Relaxed structures from a DFT study of these cases:
- an O vacancy with added N near the interface of amorphous HfO2 on amorphous InGa3Zn2O8
- an O vacancy near the interface of amorphous HfO2 on amorphous InGa3Zn2O8

They can include metastable forms and reference structures, such as a clean host or a free molecule. Learned potentials proposed many of the starting structures, and made any amorphous part.

A periodic cell (Ga30Hf40In10NO159Zn20, charge +2, net moment 1 μB), relaxed in HSE06:
260
Lattice="11 0 0 0 11 0 0 0 25.96" pbc="T T T"
Ga 0.902 4.835 0.184
O 0.641 1.282 0.405
Ga 1.848 9.295 0.576
O 4.547 5.706 0.691
O 0.67 7.903 0.721
O 4.343 10.954 0.668
O 10.27 5.801 0.919
O 3.514 8.431 0.91
Zn 4.777 1.871 1
In 9.766 2.399 1.13
O 7.683 9.926 1.316
Zn 7.287 0.823 1.713
O 1.85 5.462 1.682
O 7.234 5.84 1.667
Zn 7.116 7.933 1.817
In 9.763 9.814 1.872
O 1.005 10.286 1.934
O 6.235 2.592 2.138
Zn 5.753 4.558 2.075
Ga 4.532 9.75 2.115
Ga 1.411 1.241 2.153
O 3.161 1.985 2.18
Ga 0.521 6.736 2.252
O 9.104 7.783 2.328
O 0.601 2.976 2.411
O 9.332 0.831 2.506
Ga 8.921 5.551 2.529
In 3.478 6.743 2.455
O 8.899 3.678 2.555
Zn 2.654 3.805 2.701
O 5.246 8.047 2.863
O 5.783 0.029 3.013
O 1.72 7.822 3.13
O 4.262 4.903 3.351
O 3.331 10.142 3.449
O 10.609 5.743 3.53
Zn 7.561 2.821 3.636
Zn 4.056 0.976 3.709
Ga 1.503 9.62 3.732
Ga 0.206 4.034 3.898
O 10.302 9.627 4.016
O 1.181 0.708 4.067
O 8.185 6.043 4.258
In 10.1 0.78 4.529
In 9.073 7.93 4.487
Ga 6.767 10.626 4.49
O 1.94 4.254 4.559
Ga 5.465 7.856 4.716
O 7.119 8.858 4.667
O 3.493 6.888 4.876
O 8.039 0.945 4.965
O 10.281 2.943 5.048
O 6.613 3.557 5.087
Ga 3.5 5.043 5.152
O 3.707 1.914 5.288
Ga 7.236 5.181 5.531
O 1.63 9.283 5.586
O 5.92 6.423 5.725
O 5.905 0.194 6.009
In 1.923 1.203 6.015
Ga 2.786 8.015 6.125
Zn 5.093 2.868 6.163
O 4.597 8.671 6.345
O 9.745 7.877 6.445
O 10.829 0.311 6.564
Zn 0.018 9.309 6.668
Ga 7.477 1.062 6.79
Ga 10.487 3.377 6.815
O 4.109 4.507 6.827
Ga 4.76 10.349 7.133
O 7.968 5.184 7.247
O 1.094 2.615 7.307
O 10.555 5.12 7.322
Zn 5.697 7.219 7.424
O 3.046 10.977 7.394
O 6.348 2.297 7.576
O 9.132 2.298 7.584
Ga 9.135 6.604 7.615
O 2.068 7.439 7.715
O 8.338 10.743 7.834
Ga 9.957 0.62 8.227
Zn 0.947 5.909 8.255
O 7.419 7.635 8.272
In 7.728 3.593 8.628
O 5.794 10.381 8.64
Ga 4.282 4.666 8.743
O 0.398 9.84 8.673
O 4.574 6.641 8.899
Ga 7.455 9.401 8.888
Ga 2.21 10.328 8.902
Zn 1.85 2.64 8.992
Zn 5.526 1.511 9.2
O 3.826 2.894 9.186
O 10.197 6.923 9.205
Ga 2.872 7.394 9.447
O 6.078 4.628 9.553
O 2.39 5.486 9.588
O 3.473 9.175 9.591
O 2.011 0.779 9.971
Ga 10.725 8.709 10.016
O 9.953 1.01 10.071
O 7.252 2.021 10.076
In 6.319 6.627 10.23
O 8.947 9.321 10.174
O 8.942 4.149 10.385
O 6.418 8.823 10.538
Ga 9.563 5.885 10.649
O 1.34 7.863 10.6
O 1.182 3.148 10.734
Ga 4.856 9.891 10.705
O 4.883 0.715 10.815
Ga 8.344 0.88 11.023
Zn 0.558 0.465 11.152
In 3.357 2.015 11.203
O 8.149 6.834 11.224
Ga 1.871 4.827 11.329
Zn 7.354 3.46 11.471
O 0.031 5.343 11.605
Ga 7.948 8.778 11.718
O 3.521 4.034 11.757
In 10.339 3.118 11.901
O 5.047 6.684 11.892
O 0.127 9.669 11.876
O 7.776 10.649 12.264
O 4.43 9.393 12.413
O 8.358 2.056 12.518
Ga 1.126 8.085 12.483
Ga 4.624 5.123 12.642
O 0.038 1.361 12.832
O 2.827 1.018 12.931
N 6.33 4.263 12.856
O 2.089 6.362 12.858
Zn 5.602 8.085 13.193
O 10.544 7.443 13.295
O 1.219 3.734 13.391
O 7.512 8.258 13.418
Zn 10.426 10.515 13.478
O 9.585 4.235 13.565
Zn 3.347 10.261 13.639
Hf 0.188 5.535 13.731
Hf 7.509 0.817 14.097
O 6.79 4.397 14.085
O 2.004 8.668 14.104
Hf 1.604 1.965 14.155
O 4.175 5.252 14.46
Zn 8.894 7.568 14.486
Hf 3.045 7 14.785
O 9.033 10.756 14.819
O 5.836 1.982 14.88
O 0.639 0.042 15.038
O 4.889 7.896 15.01
O 6.204 10.529 15.2
O 8.603 2.179 15.322
O 9.763 5.953 15.307
O 3.313 2.531 15.375
Hf 8.641 4.184 15.354
O 1.439 5.788 15.388
Hf 5.126 3.79 15.454
O 3.184 10.621 15.542
O 0.692 2.399 15.997
Hf 4.752 0.668 16.238
Hf 10.108 1.04 16.152
O 7.875 7.738 16.281
Hf 1.442 9.545 16.258
Hf 6.164 8.849 16.354
O 6.904 4.646 16.464
O 2.686 7.853 16.608
O 10.864 7.969 16.682
Hf 0.122 5.946 16.903
O 9.88 4.243 17.029
Hf 2.302 2.946 17.194
O 4.379 3.873 17.287
O 10.408 10.401 17.349
O 4.922 9.924 17.609
O 6.111 1.335 17.661
O 5.432 7.391 17.728
Hf 9.171 8.604 17.735
O 3.595 1.53 17.869
O 1.61 4.686 17.924
O 7.564 9.818 17.887
O 9.609 1.718 18
Hf 6.781 5.987 17.968
O 2.189 10.048 17.988
Hf 3.555 8.239 18.444
O 1.225 1.967 18.651
O 8.379 6.9 18.742
Hf 5.309 2.829 18.883
Hf 10.443 3.438 18.896
O 10.769 5.859 18.926
O 1.655 7.705 19.189
Hf 6.565 0.075 19.304
Hf 10.139 0.219 19.321
O 6.017 4.824 19.301
Hf 2.772 0.47 19.43
O 3.705 6.357 19.507
O 10.111 8.957 19.488
O 8.864 4.316 19.845
O 7 2.174 19.88
Hf 1.716 5.743 19.86
O 4.759 0.987 20.035
O 3.509 9.521 20.095
O 0.895 10.839 20.272
O 8.39 10.895 20.256
O 4.183 3.429 20.437
O 10.047 1.969 20.478
O 0.722 3.971 20.457
Hf 9.462 6.215 20.464
Hf 0.875 8.828 20.673
O 6.246 9.723 20.921
Hf 4.644 5.325 21.12
O 2.478 1.602 21.197
O 0.306 6.816 21.294
Hf 7.769 3.302 21.368
O 8.251 7.573 21.379
Hf 0.664 2.248 21.6
O 2.619 5.639 21.691
O 6.578 4.885 21.833
Hf 8.169 9.553 21.845
O 5.317 7.158 21.919
Hf 4.479 9.075 21.887
O 10.318 9.501 21.994
Hf 4.297 2.034 22.077
O 2.338 8.446 22.124
O 9.015 5.228 22.234
O 6.304 2.197 22.532
O 4.329 10.976 22.558
O 4.228 4.002 22.887
Hf 7.197 6.586 22.875
O 8.762 2.694 23.036
Hf 1.683 6.768 23.095
O 0.515 3.418 23.197
O 0.493 0.891 23.274
O 7.198 8.626 23.453
O 8.701 10.662 23.541
Hf 10.705 10.14 23.834
Hf 9.677 4.318 23.943
O 0.348 8.186 23.957
O 4.334 8.902 24.024
O 3.217 1.695 24.057
Hf 7.152 2.147 24.446
O 5.843 5.931 24.422
O 3.155 6.352 24.382
O 0.35 5.755 24.481
O 8.625 6.383 24.501
Hf 3.956 10.833 24.587
O 6.119 0.261 24.702
Hf 1.311 2.155 24.716
Hf 4.174 4.452 24.802
O 1.959 10.254 24.985
O 8.054 3.873 25.111
Hf 7.513 9.889 25.159
O 5.439 2.97 25.395
Hf 10.224 7.313 25.387
Hf 4.68 7.427 25.368
O 2.366 3.807 25.486
O 10.715 3.46 25.573
O 9.628 9.335 25.557
Zn 7.27 5.494 25.764
O 8.262 1.235 25.916
O 6.393 8.264 25.939

A periodic cell (Ga30Hf40In10NO159Zn20, charge +1), relaxed in HSE06:
260
Lattice="11 0 0 0 11 0 0 0 25.96" pbc="T T T"
Ga 0.902 4.836 0.173
O 0.644 1.285 0.408
Ga 1.845 9.295 0.575
O 4.543 5.707 0.692
O 0.661 7.908 0.722
O 4.342 10.955 0.668
O 10.268 5.803 0.919
O 3.512 8.43 0.908
Zn 4.773 1.873 0.996
In 9.766 2.401 1.131
O 7.677 9.926 1.312
Zn 7.285 0.824 1.708
O 1.847 5.46 1.676
O 7.228 5.836 1.668
Zn 7.106 7.931 1.817
In 9.756 9.81 1.871
O 1.003 10.285 1.934
O 6.23 2.594 2.137
Zn 5.743 4.558 2.07
Ga 4.529 9.752 2.115
Ga 1.408 1.24 2.155
O 3.158 1.985 2.182
Ga 0.519 6.731 2.248
O 9.088 7.778 2.335
O 0.594 2.972 2.417
O 9.33 0.83 2.505
Ga 8.913 5.554 2.534
In 3.478 6.742 2.452
O 8.894 3.679 2.558
Zn 2.646 3.806 2.7
O 5.242 8.049 2.867
O 5.78 0.031 3.013
O 1.718 7.819 3.125
O 4.255 4.903 3.35
O 3.327 10.145 3.448
O 10.605 5.743 3.529
Zn 7.552 2.828 3.64
Zn 4.053 0.979 3.716
Ga 1.499 9.617 3.732
Ga 0.196 4.033 3.904
O 10.294 9.625 4.009
O 1.177 0.708 4.069
O 8.182 6.037 4.269
In 10.095 0.778 4.531
In 9.065 7.929 4.495
Ga 6.763 10.631 4.494
O 1.932 4.256 4.554
Ga 5.46 7.856 4.723
O 7.113 8.863 4.669
O 3.489 6.887 4.877
O 8.035 0.95 4.966
O 10.271 2.945 5.056
O 6.599 3.561 5.088
Ga 3.491 5.042 5.154
O 3.699 1.924 5.291
Ga 7.234 5.177 5.551
O 1.619 9.271 5.58
O 5.921 6.426 5.733
O 5.894 0.208 6.002
In 1.915 1.212 6.02
Ga 2.779 8.011 6.131
Zn 5.083 2.876 6.184
O 4.59 8.673 6.34
O 9.742 7.875 6.448
O 10.824 0.31 6.561
Zn 0.018 9.303 6.681
Ga 7.475 1.073 6.797
Ga 10.469 3.383 6.827
O 4.094 4.515 6.829
Ga 4.753 10.352 7.126
O 1.079 2.617 7.311
O 10.549 5.126 7.324
O 7.965 5.173 7.265
Zn 5.691 7.213 7.439
O 3.034 10.97 7.383
O 6.346 2.303 7.585
O 9.119 2.303 7.599
Ga 9.118 6.611 7.628
O 2.05 7.444 7.716
O 8.336 10.745 7.828
Ga 9.955 0.62 8.229
Zn 0.925 5.912 8.288
O 7.421 7.643 8.257
O 5.795 10.387 8.62
In 7.711 3.595 8.686
O 0.388 9.845 8.672
Ga 4.249 4.672 8.759
O 4.558 6.658 8.905
Ga 7.446 9.402 8.886
Ga 2.205 10.335 8.906
Zn 1.839 2.643 8.999
Zn 5.52 1.494 9.194
O 3.816 2.885 9.165
O 10.179 6.923 9.216
O 6.042 4.641 9.533
Ga 2.857 7.399 9.45
O 2.381 5.487 9.59
O 3.467 9.18 9.588
O 2.012 0.79 9.963
Ga 10.714 8.721 10.027
O 9.954 1.014 10.068
O 7.228 2.015 10.103
O 8.935 9.337 10.174
In 6.295 6.614 10.257
O 8.868 4.159 10.448
O 6.402 8.824 10.524
O 1.33 7.876 10.594
O 1.166 3.155 10.729
Ga 9.536 5.883 10.669
Ga 4.841 9.881 10.722
O 4.865 0.702 10.802
Ga 8.346 0.873 11.024
Zn 0.575 0.49 11.162
In 3.377 2.038 11.206
O 8.132 6.858 11.221
Ga 1.875 4.822 11.364
Zn 7.208 3.377 11.596
O 0.02 5.347 11.594
O 3.548 4.065 11.707
Ga 7.927 8.789 11.719
In 10.307 3.118 11.877
O 5.058 6.674 11.922
O 0.13 9.684 11.871
O 7.738 10.652 12.256
O 4.421 9.376 12.422
O 8.413 2.032 12.517
Ga 1.121 8.093 12.486
Ga 4.707 5.077 12.657
O 0.057 1.382 12.834
O 2.073 6.386 12.849
O 2.816 1.003 12.903
N 6.117 3.919 13.048
Zn 5.602 8.071 13.215
O 10.529 7.447 13.277
O 1.285 3.777 13.351
O 7.51 8.274 13.422
Zn 10.46 10.536 13.484
O 9.642 4.208 13.574
Zn 3.346 10.264 13.644
Hf 0.192 5.546 13.722
Hf 7.527 0.812 14.109
Hf 1.633 2.008 14.132
O 6.875 4.465 14.149
O 1.991 8.675 14.111
O 4.157 5.284 14.47
Zn 8.88 7.556 14.478
Hf 3.056 6.987 14.778
O 9.064 10.757 14.818
O 0.675 0.053 15.044
O 5.91 1.916 14.964
O 4.89 7.908 15.027
O 6.226 10.503 15.21
O 8.635 2.178 15.319
O 3.344 2.472 15.332
Hf 5.266 3.801 15.319
Hf 8.632 4.191 15.325
O 9.764 5.962 15.298
O 1.439 5.789 15.381
O 3.231 10.578 15.551
O 0.721 2.429 15.971
Hf 10.142 1.056 16.142
Hf 4.768 0.687 16.232
Hf 1.468 9.541 16.24
O 7.873 7.738 16.29
Hf 6.164 8.85 16.367
O 6.938 4.634 16.526
O 2.696 7.845 16.614
O 10.874 7.973 16.678
Hf 0.128 5.945 16.893
O 9.902 4.253 17.03
Hf 2.367 2.975 17.144
O 4.429 3.833 17.206
O 10.405 10.409 17.348
O 6.128 1.315 17.678
O 5.43 7.389 17.737
Hf 9.184 8.606 17.724
O 4.944 9.923 17.663
O 3.612 1.533 17.854
O 1.638 4.699 17.915
O 7.583 9.819 17.901
O 9.636 1.727 17.994
Hf 6.79 5.993 17.973
O 2.198 10.052 17.982
Hf 3.565 8.249 18.437
O 1.268 2.004 18.628
O 8.398 6.903 18.744
Hf 5.318 2.845 18.839
Hf 10.477 3.441 18.873
O 10.787 5.86 18.925
O 1.661 7.707 19.186
Hf 6.544 0.062 19.291
Hf 10.115 0.216 19.314
O 6.012 4.836 19.311
Hf 2.76 0.492 19.406
O 3.714 6.367 19.51
O 10.116 8.959 19.487
O 8.887 4.316 19.847
Hf 1.728 5.744 19.848
O 6.994 2.182 19.876
O 4.747 0.988 20.033
O 3.472 9.524 20.111
O 0.881 10.856 20.251
O 8.373 10.899 20.265
O 4.184 3.428 20.409
O 10.052 1.971 20.468
O 0.736 3.974 20.46
Hf 9.476 6.216 20.454
Hf 0.895 8.843 20.654
O 6.236 9.706 20.924
Hf 4.654 5.32 21.103
O 2.473 1.598 21.2
Hf 7.779 3.297 21.346
O 0.316 6.825 21.29
O 8.253 7.571 21.377
Hf 0.662 2.251 21.592
O 2.628 5.64 21.686
O 6.588 4.878 21.831
Hf 8.165 9.55 21.837
O 5.319 7.153 21.921
Hf 4.471 9.072 21.882
Hf 4.307 2.026 22.042
O 10.32 9.507 21.986
O 2.332 8.45 22.137
O 9.025 5.24 22.238
O 6.309 2.187 22.528
O 4.33 10.973 22.556
O 4.231 3.989 22.87
Hf 7.2 6.581 22.866
O 8.766 2.692 23.026
Hf 1.677 6.767 23.078
O 0.514 3.416 23.198
O 0.49 0.89 23.273
O 7.2 8.621 23.454
O 8.697 10.659 23.538
Hf 10.7 10.139 23.825
Hf 9.677 4.313 23.934
O 0.342 8.185 23.956
O 4.334 8.902 24.024
O 3.216 1.693 24.059
Hf 7.152 2.146 24.436
O 5.839 5.925 24.419
O 3.152 6.346 24.376
O 0.347 5.755 24.477
O 8.618 6.386 24.506
Hf 3.957 10.836 24.583
O 6.12 0.26 24.703
Hf 1.312 2.151 24.712
Hf 4.173 4.446 24.78
O 1.961 10.254 24.986
O 8.05 3.873 25.099
Hf 7.509 9.88 25.153
O 5.438 2.97 25.39
Hf 10.22 7.311 25.382
Hf 4.674 7.421 25.361
O 2.366 3.808 25.478
O 10.713 3.461 25.573
O 9.622 9.334 25.557
Zn 7.266 5.491 25.762
O 8.262 1.243 25.916
O 6.388 8.258 25.939

A periodic cell (Ga30Hf40In10NO159Zn20, net moment 1 μB), relaxed in HSE06:
260
Lattice="11 0 0 0 11 0 0 0 25.96" pbc="T T T"
O 6.304 8.392 0.014
Ga 0.879 4.851 0.18
O 0.638 1.329 0.378
Ga 1.819 9.346 0.562
O 4.518 5.753 0.737
O 4.298 10.988 0.66
O 0.561 8.03 0.814
O 10.284 5.838 0.942
O 3.462 8.464 0.911
Zn 4.766 1.892 0.992
In 9.744 2.44 1.095
O 7.717 9.962 1.321
Zn 7.292 0.853 1.711
O 1.837 5.499 1.672
O 7.191 5.86 1.711
Zn 7.088 7.966 1.79
In 9.785 9.815 1.842
O 1.03 10.355 1.939
Ga 1.4 1.286 2.13
O 6.222 2.62 2.145
Zn 5.713 4.581 2.087
Ga 4.506 9.777 2.093
O 3.151 2.022 2.18
Ga 0.518 6.762 2.265
O 9.042 7.784 2.347
O 0.586 3.017 2.39
O 9.35 0.865 2.473
O 8.903 3.726 2.548
Ga 8.902 5.612 2.537
In 3.47 6.767 2.451
Zn 2.623 3.839 2.694
O 5.222 8.08 2.864
O 5.773 0.054 2.983
O 1.721 7.849 3.143
O 4.228 4.912 3.367
O 10.598 5.784 3.547
O 3.338 10.171 3.463
Zn 7.556 2.875 3.625
Zn 4.044 1.011 3.706
Ga 1.51 9.657 3.724
Ga 0.161 4.059 3.883
O 10.29 9.647 3.982
O 1.173 0.754 4.069
O 8.189 6.055 4.295
In 10.088 0.796 4.501
In 9.045 7.962 4.492
Ga 6.747 10.657 4.468
O 1.894 4.264 4.558
Ga 5.445 7.885 4.711
O 7.095 8.893 4.676
O 8.025 0.97 4.937
O 3.47 6.899 4.877
O 10.241 2.964 5.035
O 6.603 3.577 5.093
Ga 3.452 5.056 5.148
O 3.687 1.962 5.279
Ga 7.218 5.202 5.556
O 1.609 9.306 5.574
O 5.904 6.452 5.72
O 5.871 0.249 5.968
In 1.898 1.266 6.012
Ga 2.755 8.03 6.112
Zn 5.069 2.91 6.172
O 4.564 8.705 6.32
O 9.727 7.904 6.446
O 10.808 0.333 6.542
Zn 0.011 9.324 6.672
Ga 7.46 1.112 6.762
Ga 10.429 3.408 6.803
O 4.069 4.54 6.816
Ga 4.728 10.392 7.092
O 1.034 2.646 7.313
O 7.949 5.189 7.269
O 10.53 5.151 7.293
O 3.016 0.018 7.375
Zn 5.646 7.246 7.415
O 6.325 2.323 7.575
O 9.084 2.325 7.578
Ga 9.11 6.624 7.615
O 2.024 7.45 7.691
O 8.313 10.769 7.782
Ga 9.932 0.638 8.194
O 7.399 7.658 8.215
Zn 0.903 5.923 8.275
O 5.78 10.399 8.579
In 7.681 3.618 8.691
Ga 4.203 4.696 8.742
O 0.383 9.84 8.65
Ga 7.431 9.422 8.835
O 4.522 6.688 8.884
Ga 2.183 10.371 8.891
Zn 1.749 2.695 9.019
O 3.75 2.91 9.129
Zn 5.518 1.516 9.173
O 10.175 6.923 9.208
Ga 2.826 7.421 9.426
O 5.993 4.666 9.489
O 2.349 5.5 9.584
O 3.437 9.203 9.56
O 1.949 0.809 9.966
O 9.939 0.996 10.026
Ga 10.694 8.727 10.006
O 7.196 2.068 10.117
O 8.911 9.366 10.126
In 6.315 6.636 10.178
O 8.831 4.184 10.448
O 6.386 8.825 10.462
O 1.318 7.875 10.58
O 4.815 0.705 10.73
Ga 9.533 5.88 10.676
Ga 4.841 9.89 10.667
O 1.127 3.189 10.768
Ga 8.334 0.907 10.977
In 3.345 2.06 11.135
Zn 0.513 0.487 11.169
O 8.134 6.889 11.16
Ga 1.843 4.878 11.393
Zn 7.351 3.455 11.643
O 3.515 4.065 11.702
O 10.961 5.357 11.674
Ga 7.901 8.834 11.666
O 0.064 9.636 11.827
O 5.153 6.617 11.896
In 10.371 3.116 12.087
O 7.594 10.717 12.169
O 4.46 9.364 12.371
O 8.528 2.025 12.479
Ga 1.121 8.081 12.474
Ga 4.806 4.992 12.551
O 2.063 6.369 12.785
O 2.98 1.106 12.919
O 0.178 1.288 12.922
N 6.196 3.842 13.094
Zn 5.66 8.059 13.166
O 1.222 3.783 13.359
O 10.573 7.463 13.398
O 7.565 8.276 13.357
Zn 10.382 10.459 13.453
Zn 3.41 10.291 13.58
O 9.601 4.258 13.734
Hf 0.171 5.556 13.842
O 2.106 8.66 14.028
Hf 7.408 0.847 14.056
Hf 1.796 2.087 14.143
O 4.229 5.268 14.336
Zn 8.96 7.619 14.504
Hf 3.129 6.931 14.656
O 8.86 10.717 14.684
O 5.686 1.858 14.901
O 4.901 7.901 14.944
Hf 5.279 3.801 15.235
O 0.282 10.496 15.156
O 6.176 10.475 15.235
O 8.533 2.142 15.305
O 1.59 5.738 15.304
O 3.048 10.837 15.414
O 3.164 2.902 15.495
O 7.019 4.918 15.634
O 9.993 5.92 15.592
Hf 8.872 4.156 15.687
O 0.687 1.911 15.822
Hf 9.961 0.823 16.086
O 8.024 7.88 16.156
Hf 1.552 9.411 16.163
Hf 4.742 0.556 16.286
Hf 6.185 8.717 16.362
O 2.694 7.659 16.574
O 10.963 8.06 16.796
O 10.958 4.016 16.961
Hf 0.589 6.121 17.023
Hf 1.881 2.963 17.189
O 5.291 3.966 17.225
O 4.749 9.751 17.456
O 9.945 10.379 17.54
O 5.484 7.176 17.599
O 6.048 1.152 17.722
O 8.431 4.283 17.67
Hf 9.085 8.472 17.811
O 3.519 1.758 17.862
O 9.577 1.829 17.869
Hf 6.782 5.539 17.857
O 2.129 10.062 17.909
O 2.134 4.835 17.98
O 7.342 9.569 18.023
Hf 3.659 8.067 18.402
O 1.075 1.738 18.636
O 8.196 6.794 18.708
Hf 10.066 3.632 18.836
Hf 5.279 2.756 18.88
O 10.746 5.74 18.882
O 1.691 7.541 19.055
Hf 10.184 0.451 19.239
Hf 2.707 0.452 19.337
Hf 6.573 10.99 19.354
O 6.135 4.67 19.527
O 3.843 6.382 19.626
O 10.104 8.375 19.595
O 6.977 2.066 19.869
Hf 1.792 5.63 19.898
O 4.68 0.919 20.015
O 3.507 9.414 20.011
O 8.867 4.48 20.224
O 0.836 10.712 20.185
O 8.481 10.797 20.157
O 0.751 3.904 20.291
Hf 9.444 6.446 20.436
O 9.914 2.077 20.456
O 4.169 3.415 20.457
Hf 0.892 8.722 20.554
O 6.237 9.788 21.013
O 2.381 1.572 21.144
Hf 4.729 5.309 21.186
Hf 7.612 3.306 21.314
O 0.395 6.742 21.291
O 8.095 7.672 21.353
Hf 0.594 2.327 21.518
O 2.667 5.588 21.732
Hf 4.427 9.047 21.852
Hf 8.186 9.61 21.855
Hf 4.21 2 22.035
O 6.611 4.908 22.036
O 5.315 7.181 21.993
O 10.324 9.451 21.98
O 2.324 8.421 22.081
O 9.105 5.647 22.444
O 6.22 2.157 22.528
O 4.238 10.954 22.533
O 4.224 3.969 22.915
O 8.687 2.818 22.958
Hf 7.249 6.669 22.951
O 0.471 3.477 23.134
Hf 1.664 6.762 23.067
O 0.455 0.94 23.236
O 7.249 8.699 23.516
O 8.729 10.743 23.527
Hf 10.727 10.156 23.785
Hf 9.655 4.379 23.888
O 3.175 1.699 24.035
O 0.382 8.2 23.98
O 4.29 8.914 24.014
Hf 7.103 2.207 24.417
O 3.127 6.361 24.402
O 0.332 5.785 24.501
O 5.809 5.972 24.482
Hf 3.938 10.846 24.561
O 6.091 0.302 24.691
Hf 1.274 2.186 24.667
O 8.524 6.539 24.71
Hf 4.15 4.491 24.792
O 1.926 10.281 24.962
O 8.042 3.918 25.085
Hf 7.527 9.961 25.159
O 5.423 3.009 25.411
Hf 10.223 7.349 25.392
Hf 4.653 7.461 25.366
O 10.687 3.495 25.538
O 2.341 3.825 25.471
O 9.641 9.4 25.532
Zn 7.232 5.491 25.811
O 8.216 1.285 25.895
